Relaxed structures: amorphous W58Co27Ta15

A learned potential made each cell by melting and quenching, and DFT then relaxed it at 0 K.

A cell of the glass, with its volume free (27 Co, 15 Ta and 58 W atoms), relaxed in r2SCAN:
100
Lattice="11.4644 0 0 0 11.4644 0 0 0 11.4644" pbc="T T T"
Co 0.18 2.831 0.085
Ta 10.973 9.712 0.076
W 4.402 8.956 0.39
W 8.396 10.964 0.352
Co 5.954 11.141 0.439
W 4.872 2.201 0.474
W 9.96 4.894 0.593
Co 6.86 8.776 0.753
W 9.049 2.382 0.973
W 2.138 1.863 1.14
W 6.767 4.185 1.092
W 11.07 0.617 1.544
Ta 1.111 4.989 1.497
Ta 1.699 8.006 1.484
Co 3.902 4.393 1.556
W 8.112 6.538 1.643
W 1.944 10.552 1.605
W 5.264 6.484 1.679
W 10.607 7.298 1.74
Co 6.935 1.387 1.83
Co 8.934 9.169 1.977
Co 6.786 10.533 2.56
Co 8.994 0.074 2.712
Ta 4.322 0.245 2.686
Co 4.092 8.862 2.7
W 11.173 2.854 2.9
Co 8.457 3.929 2.853
W 5.621 3.058 3.13
Ta 2.959 6.357 3.131
W 11.191 9.677 3.061
W 6.86 8.194 3.17
Ta 2.614 3.161 3.275
W 10.197 5.369 3.577
W 1.642 0.537 3.788
Co 8.392 1.942 3.809
Co 0.613 7.321 3.915
W 6.989 5.661 4.038
Co 4.869 7.21 4.345
W 9.332 7.656 4.316
W 2.471 9.341 4.46
W 6.326 0.633 4.558
W 10.651 0.605 4.719
W 4.196 4.663 4.747
W 1.094 4.868 4.728
W 5.351 9.667 4.661
W 8.523 10.048 4.699
W 4.11 1.929 5.224
W 9.882 3.384 5.396
Ta 6.875 3.442 5.601
W 1.098 2.513 5.725
Co 6.981 7.935 5.698
Ta 11.387 9.255 5.779
Ta 2.622 6.947 5.968
W 8.406 1.067 6.126
W 1.368 0.019 6.377
W 8.458 5.67 6.437
W 5.58 5.995 6.372
Ta 11.218 6.526 6.368
W 4.094 10.919 6.51
Co 4.611 8.3 6.648
Co 4.617 3.715 7.055
W 9.004 8.332 7.12
Ta 6.681 10.169 7.083
Co 9.752 10.685 7.064
Co 3.062 1.859 7.34
W 2.297 4.412 7.322
Co 10.647 1.55 7.401
W 5.99 1.679 7.424
Co 2.04 9.121 7.419
W 11.147 4.164 7.575
W 8.626 3.082 7.99
W 6.757 7.366 8.253
Ta 6.47 4.473 8.541
W 8.093 0.372 8.733
W 4.18 5.877 8.694
W 1.821 6.921 8.709
W 0.196 10.911 8.7
W 11.046 8.36 8.801
W 2.76 11.391 8.799
W 9.667 5.993 8.919
W 1.119 2.164 8.977
Ta 4.258 8.83 9.033
W 4.165 2.678 9.362
W 5.433 0.188 9.482
Co 9.41 9.993 9.544
W 6.965 9.49 9.864
Co 9.954 3.569 9.964
Ta 0.756 4.806 10.03
Ta 10.14 1.124 10.283
W 1.918 9.226 10.333
W 7.189 2.354 10.378
Co 7.936 5.075 10.513
W 6.079 6.883 10.705
Co 5.096 4.595 10.829
W 8.91 7.769 10.813
Co 1.085 0.383 10.883
Co 0.214 7.034 10.904
Co 2.724 3.726 10.991
W 3.144 6.497 11.092
W 3.554 11.417 11.274

A cell of the glass, with its volume free (27 Co, 15 Ta and 58 W atoms), relaxed in r2SCAN:
100
Lattice="11.4617 0 0 0 11.4617 0 0 0 11.4617" pbc="T T T"
Ta 1.843 5.368 0.016
Co 3.135 1.167 0.176
W 6.505 4.144 0.206
W 7.611 6.764 0.17
W 10.515 6.67 0.636
Ta 4.582 6.461 0.716
W 2.021 10.212 0.663
W 10.227 2.601 1.001
W 6.661 9.226 1.125
Co 4.147 9.081 1.396
W 11.156 9.462 1.511
Co 5.953 0.032 1.576
W 1.893 7.512 1.675
W 7.616 2.415 1.848
Ta 8.944 11.371 1.755
W 0.498 0.615 1.855
Co 4.862 2.53 1.866
W 1.979 2.789 1.96
W 8.893 8.378 2.231
W 3.518 0.352 2.402
W 0.324 4.981 2.44
W 3.222 4.982 2.576
W 5.976 4.958 2.593
Ta 8.828 5.162 2.561
Co 6.764 7.419 2.952
W 11.08 7.433 3.245
W 1.927 9.624 3.428
Ta 4.268 7.403 3.451
Co 5.072 9.805 3.527
Ta 10.561 2.69 3.701
W 5.996 0.748 3.857
W 10.616 10.488 3.883
Co 8.681 1.108 3.997
Ta 7.589 10.006 4.112
W 4.05 2.687 4.23
W 1.349 1.258 4.262
W 6.818 3.147 4.35
W 1.878 6.644 4.424
W 1.783 3.998 4.559
W 7.26 5.713 4.895
W 3.565 0.095 4.951
Co 4.604 5.194 4.953
W 9.008 7.78 4.96
W 10.662 5.496 5.181
W 5.928 7.956 5.432
Ta 0.405 8.513 5.58
W 3.359 9.062 5.675
W 10.333 0.747 6
W 8.9 3.616 6.004
Co 5.585 10.515 6.012
W 7.685 0.622 6.13
W 1.184 10.979 6.329
W 0.27 3.119 6.403
Co 3.597 6.782 6.426
Co 9.67 9.887 6.381
W 5.182 1.774 6.519
Co 2.447 1.864 6.588
Co 6.422 4.014 6.664
Ta 3.565 4.028 6.966
W 1.367 5.722 6.999
Ta 7.437 9.288 7.128
W 8.448 6.288 7.169
W 5.708 6.06 7.546
W 3.554 11.097 7.624
W 10.819 7.298 7.658
Co 9.649 2.236 7.806
Co 7.39 2.22 7.888
W 1.959 8.335 8.019
W 4.762 8.685 8.117
W 10.615 4.622 8.322
W 11.243 10.006 8.281
Ta 0.543 1.363 8.468
Ta 6.025 0.318 8.659
Co 9.184 8.669 8.681
Ta 8.966 11.423 8.732
Co 1.696 3.891 8.932
W 5.516 3.385 9.027
W 8.015 4.459 8.982
W 3.455 1.799 9.15
W 3.446 5.932 9.126
Co 7.223 7.193 9.147
Co 0.798 6.326 9.462
W 1.963 10.79 9.629
Co 9.584 6.542 9.799
W 6.977 9.463 9.814
Co 10.244 2.582 9.973
Co 5.728 5.708 10.046
Ta 7.957 2.099 10.419
W 2.879 8.129 10.524
W 0.275 8.493 10.486
Co 5.279 8.043 10.55
Co 11.173 4.533 10.782
Ta 4.556 10.662 10.832
W 10.842 0.061 10.913
W 1.14 2.321 10.954
W 9.238 9.261 11.065
Co 5.538 1.595 11.174
W 3.885 3.644 11.238
Co 7.465 11.356 11.178
Co 8.982 4.545 11.457

A cell of the glass, with its volume free (27 Co, 15 Ta and 58 W atoms), relaxed in r2SCAN:
100
Lattice="11.4548 0 0 0 11.4548 0 0 0 11.4548" pbc="T T T"
W 5.651 0.993 0.113
Co 7.118 5.11 0.157
W 0.049 4.181 0.271
W 7.317 9.671 0.412
W 10.534 1.472 0.511
W 8.392 3.02 0.558
W 1.28 11.243 0.835
W 2.819 4.341 0.968
Co 9.44 5.513 1.085
W 4.847 8.239 1.115
W 0.62 6.587 1.233
Co 3.374 1.688 1.318
W 5.237 5.647 1.479
W 7.871 0.462 1.62
W 5.827 3.101 1.64
Co 2.316 8.645 1.664
W 3.939 10.798 1.66
W 7.567 7.292 1.781
W 11.298 9.162 1.935
Co 8.891 9.507 2.298
W 1.126 2.062 2.453
W 10.192 3.51 2.519
W 3.2 6.528 2.724
W 10.335 0.331 2.863
W 7.839 4.933 2.913
W 6.144 9.62 2.877
W 10.031 7.038 3.005
W 1.011 4.778 3.184
W 5.431 1.118 3.274
W 3.511 3.348 3.307
W 1.692 10.544 3.342
W 8.075 2.174 3.485
Co 3.795 8.921 3.682
W 5.716 6.969 3.876
Co 2.962 0.992 4.091
Ta 1.234 7.687 4.065
Co 8.145 8.147 4.199
Ta 7.816 10.784 4.417
Ta 5.848 4.152 4.493
Co 9.974 5.097 4.499
W 10.552 9.567 4.456
Co 10.723 2.621 4.698
Co 0.604 0.525 5.036
W 4.765 10.957 5.205
W 1.595 2.881 5.281
Ta 3.149 5.439 5.319
Co 0.579 5.487 5.379
Co 6.17 8.799 5.512
W 8.594 3.502 5.6
Co 10.248 7.266 5.614
Co 2.127 9.78 5.633
W 6.582 1.526 5.693
W 9.473 0.688 5.795
W 4.068 2.391 5.936
Ta 7.817 6.259 5.885
W 3.744 7.978 5.994
Co 5.405 6.128 6.417
W 8.826 9.143 6.59
Co 6.336 3.766 6.95
Ta 0.945 7.38 6.92
Ta 0.103 10.342 6.926
W 2.488 0.421 7
Ta 10.47 4.975 7.197
Ta 11.351 1.948 7.341
W 6.977 10.866 7.411
W 1.714 4.551 7.455
W 4.393 9.988 7.571
W 8.018 1.979 7.793
W 6.427 8.151 7.869
Co 8.382 4.355 8.022
W 4.282 4.101 8.107
W 3.376 6.617 8.305
Co 5.226 1.282 8.352
Ta 9.146 7.215 8.422
Co 2.383 2.337 8.475
W 9.609 11.254 8.479
W 6.505 5.668 8.709
W 2.191 9.071 8.712
Co 10.759 9.016 9.005
Co 0.215 3.819 9.188
W 0.621 0.061 9.398
Co 8.191 9.396 9.407
Ta 0.476 6.431 9.582
W 9.788 2.435 9.667
Co 4.649 7.893 9.843
W 6.701 3.209 9.866
Co 2.349 4.615 9.94
Ta 5.598 10.146 9.946
Ta 3.237 0.211 10.008
W 7.756 0.557 10.127
Ta 9.222 5.13 10.194
W 4.115 2.862 10.525
Co 4.793 5.272 10.499
W 6.933 7.425 10.57
W 1.546 2.228 10.921
W 0.855 8.913 10.959
Co 3.255 9.478 11.071
W 2.846 6.895 11.168
W 9.671 7.827 11.31
Ta 9.949 10.466 11.312

A cell of the glass, with its volume free (27 Co, 15 Ta and 58 W atoms), relaxed in r2SCAN:
100
Lattice="11.463 0 0 0 11.463 0 0 0 11.463" pbc="T T T"
Co 6.31 0.636 0.061
Co 0.177 9.471 0.17
W 0.559 4.029 0.441
W 3.148 6.157 0.482
W 5.402 7.574 0.477
Ta 7.84 5.337 0.63
W 2.17 10.835 0.843
Ta 11.077 0.782 1.246
W 6.207 2.833 1.193
W 9.344 3.038 1.155
W 7.78 8.008 1.453
Co 3.987 9.332 1.483
Co 9.396 9.955 1.535
W 6.246 10.198 1.524
Co 1.738 8.109 1.613
Co 1.869 1.957 1.759
Co 10.124 5.361 1.775
Ta 3.362 3.87 2.014
W 10.69 7.679 1.977
Ta 4.201 0.619 2.284
Ta 7.758 0.961 2.327
Co 1.065 5.825 2.276
W 5.793 5.523 2.405
Co 0.349 9.834 2.556
W 3.462 6.76 3.099
Ta 0.277 3.45 3.199
W 8.014 3.965 3.294
Co 9.798 2.068 3.411
W 5.619 8.342 3.403
W 1.351 0.451 3.509
W 8.12 6.749 3.584
W 2.865 9.493 3.6
W 10.029 11.225 3.56
W 5.539 2.671 3.677
W 7.688 9.877 3.823
Co 9.942 8.623 4.125
W 1.003 7.73 4.177
Co 4.197 4.708 4.394
Co 1.886 5.165 4.408
W 5.625 11.381 4.403
W 10.704 5.772 4.509
W 2.626 2.481 4.643
Co 5.706 6.492 4.909
W 7.787 1.397 5.05
Co 0.422 10.142 5.069
Co 3.399 11.22 5.055
W 9.346 3.489 5.485
W 10.887 1.25 5.74
Co 3.318 7.072 5.697
W 6.249 4.171 5.814
W 8.19 5.831 5.948
W 4.976 9.069 5.923
W 9.413 10.456 5.961
W 7.55 8.336 6.093
W 4.733 2.034 6.183
W 0.604 3.578 6.192
W 1.917 0.58 6.521
W 10.606 8.106 6.502
W 0.996 6.298 6.622
Ta 2.104 9.141 6.646
Ta 3.177 4.565 6.694
W 6.916 10.911 6.78
Co 10.254 5.392 7.185
W 5.493 6.683 7.313
Ta 7.085 2.281 7.511
Co 11.373 10.585 7.5
W 4.458 11.195 7.743
W 9.614 3.28 8.071
Ta 9.221 0.662 8.24
W 0.31 1.536 8.277
W 2.844 2.287 8.346
Co 4.913 4.231 8.308
W 8.724 7.099 8.301
Co 3.778 8.774 8.485
W 8.962 9.597 8.548
W 6.174 8.945 8.716
Ta 7.203 4.896 8.792
Ta 2.552 6.602 8.797
W 0.663 4.275 8.935
Co 11.167 6.692 8.863
W 0.591 8.83 9.094
W 2.219 11.011 9.161
Co 6.874 11.443 9.232
W 5.291 1.992 9.396
Co 4.821 6.567 9.655
Co 11.106 11.084 10.011
W 3.018 4.203 10.177
Ta 7.78 2.618 10.347
W 9.833 5.046 10.313
Co 7.265 6.959 10.31
W 10.42 2.223 10.417
W 4.658 10.515 10.596
W 1.419 1.735 10.741
Ta 9.612 8.096 10.825
W 2.722 8.59 10.786
Co 7.236 9.451 10.809
W 5.419 4.678 11.072
Ta 8.78 11.37 11.117
W 0.593 6.705 11.187
W 3.865 1.883 11.421

A cell of the glass, with its volume free (27 Co, 15 Ta and 58 W atoms), relaxed in r2SCAN:
100
Lattice="11.4466 0 0 0 11.4466 0 0 0 11.4466" pbc="T T T"
Ta 5.867 1.963 0.247
Ta 9.622 7.444 0.269
Ta 0.869 6.196 0.727
Ta 10.811 3.071 0.829
Co 4.629 8.307 0.776
W 0.19 9.22 0.762
W 6.337 4.605 0.855
Co 3.373 6.05 0.875
W 3.272 1.647 1.059
Co 6.999 7.034 1.114
W 7.397 11.242 1.067
Co 1.922 3.976 1.37
W 9.121 5.055 1.601
W 10.206 0.298 1.973
W 8.199 2.438 2.13
W 1.536 11.325 2.107
W 2.415 8.394 2.227
W 4.111 10.574 2.236
W 9.122 9.416 2.324
W 4.198 3.764 2.387
Co 0.989 2.184 2.535
W 6.327 9.334 2.482
W 5.157 6.473 2.559
Co 0.037 4.607 2.818
W 11.088 7.094 2.837
W 5.727 1.372 2.876
W 8.172 7.093 3.163
W 2.396 5.944 3.353
W 6.74 4.268 3.549
W 0.229 9.667 3.538
Co 7.776 0.002 3.556
Co 3.242 1.216 3.707
Co 9.708 1.644 3.899
W 4.528 8.342 4.231
W 2.108 3.51 4.274
W 9.192 4.899 4.304
Co 2.668 10.2 4.335
Co 11.024 3.163 4.534
Ta 0.765 0.797 4.689
Co 4.385 5.199 4.738
Co 7.707 9.193 4.653
W 9.72 10.818 4.914
W 5.511 11.054 4.916
W 4.766 2.828 4.996
W 10.138 8.075 4.95
W 7.554 2.083 5.08
W 6.582 6.459 5.089
W 1.739 7.89 5.093
W 0.127 5.649 5.297
Ta 3.173 0.329 6.317
Co 3.674 9.288 6.449
Co 10.262 1.336 6.493
Co 9.654 3.788 6.545
W 6.954 4.249 6.549
W 2.401 5.133 6.538
W 0.482 10.065 6.485
W 8.959 6.397 6.601
Ta 6.442 8.67 6.624
W 7.671 11.249 6.56
Ta 0.651 3.057 6.69
W 4.337 6.825 6.682
Co 3.038 2.556 6.789
Co 9.354 9.288 6.991
W 5.703 1.781 7.235
Co 11.139 7.705 7.237
W 2.002 7.787 7.833
W 4.421 4.248 7.941
W 5.241 10.76 7.947
W 8.316 2.149 7.971
Ta 0.012 5.462 8.218
W 6.593 6.338 8.273
W 1.1 0.787 8.413
W 9.75 11.345 8.481
Co 2.087 3.492 8.749
W 8.785 4.74 8.71
Co 7.585 9.58 8.656
W 2.726 10.259 8.652
W 9.18 7.566 8.963
W 4.668 8.352 8.991
Ta 10.746 2.758 9.241
Ta 0.107 9.452 9.337
Ta 3.849 1.481 9.366
W 2.704 5.891 9.437
W 6.915 0.427 9.518
Ta 6.345 3.595 9.533
Co 0.274 7.13 9.987
Co 0.938 4.406 10.531
W 5.183 6.296 10.547
Co 10.198 5.204 10.629
Co 7.773 5.976 10.602
W 2.546 8.275 10.704
Co 1.608 2.198 10.785
Ta 7.003 8.639 10.802
W 11.298 0.478 10.938
W 8.821 1.423 10.916
W 3.71 3.889 10.934
W 9.251 10.17 10.932
Ta 4.857 10.6 10.967
Co 8.405 3.686 11.059
W 2.236 10.938 11.073

A cell of the glass, with its volume free (27 Co, 15 Ta and 58 W atoms), relaxed in r2SCAN:
100
Lattice="11.453 0 0 0 11.453 0 0 0 11.453" pbc="T T T"
W 6.326 7.384 0.021
Co 4.291 1.129 0.155
W 2.061 5.99 0.389
Ta 5.62 10.012 0.69
W 10.719 6.694 0.768
W 0.161 0.125 0.879
W 2.909 10.735 0.871
W 6.702 1.301 1.04
W 9.526 2.056 0.989
Ta 7.269 3.968 1.01
Ta 0.516 3.652 1.085
Co 4.872 3.111 1.191
W 8.329 8.774 1.285
Co 8.154 6.235 1.465
Ta 1.503 8.611 1.554
W 2.396 1.853 1.858
W 3.947 7.355 1.879
Co 5.763 5.589 2.072
W 10.616 9.519 2.313
Ta 3.218 4.56 2.386
Co 9.043 0.019 2.468
W 9.868 4.48 2.567
Ta 4.636 0.514 2.834
W 0.854 6.309 2.839
Co 6.86 10.731 2.777
W 6.498 7.915 2.911
Co 4.143 9.53 3.04
W 10.906 1.591 3.216
Co 9.446 7.231 3.205
Ta 7.979 2.299 3.327
W 5.475 3.286 3.434
W 1.619 10.959 3.363
W 0.82 3.754 3.865
W 7.77 5.125 3.895
W 8.611 9.474 4.235
Co 0.04 8.301 4.276
W 2.932 2.122 4.395
Ta 5.091 6.033 4.408
Co 10.597 10.838 4.5
Co 2.417 5.573 4.59
Ta 2.757 8.112 4.642
Co 5.903 9.92 4.752
W 10.611 5.955 5.032
W 8.26 0.517 5.242
W 5.603 1.067 5.283
Ta 9.878 3.248 5.363
W 7.548 7.356 5.413
W 3.342 10.817 5.4
W 0.809 1.162 5.549
Co 4.382 3.853 5.714
W 6.875 3.292 5.849
W 0.929 9.79 5.915
W 1.805 4.086 6.427
W 9.797 8.26 6.478
W 5.303 8.255 6.569
W 3.607 6.195 6.686
Co 6.161 5.597 6.827
W 0.978 7.033 6.776
W 7.474 10.043 6.834
W 3.375 1.776 6.943
W 8.666 5.254 6.948
W 10.249 11.195 7
Co 11.165 4.936 7.321
Co 4.807 10.731 7.269
W 8.855 1.899 7.51
Ta 2.935 8.813 7.93
Ta 6.166 1.213 7.967
Ta 0.066 2.312 7.998
W 1.71 11.437 7.987
Co 7.152 3.529 8.236
W 7.663 7.507 8.194
Ta 4.702 4.039 8.353
W 0.065 9.205 8.374
Co 2.197 3.156 8.722
Co 9.561 3.906 8.767
W 10.184 6.64 8.935
W 5.138 6.903 8.901
Co 8.156 11.401 8.932
Co 9.069 9.322 8.997
W 2.749 5.802 9.133
W 6.08 9.504 9.248
Co 4.017 1.749 9.304
W 10.671 0.097 9.661
W 3.903 10.866 9.738
W 7.266 5.277 9.78
W 0.436 4.715 9.903
W 1.027 7.526 10.049
W 8.161 2.216 10.195
Co 6.191 0.41 10.328
Co 5.788 2.949 10.391
Co 1.472 10.062 10.354
W 1.71 1.248 10.486
Co 10.863 2.447 10.457
Co 8.67 7.302 10.685
Ta 3.596 8.301 10.779
W 3.063 3.468 11
W 10.536 9.147 11.018
W 9.535 4.624 11.14
W 4.738 5.377 11.184
W 8.469 11.031 11.425
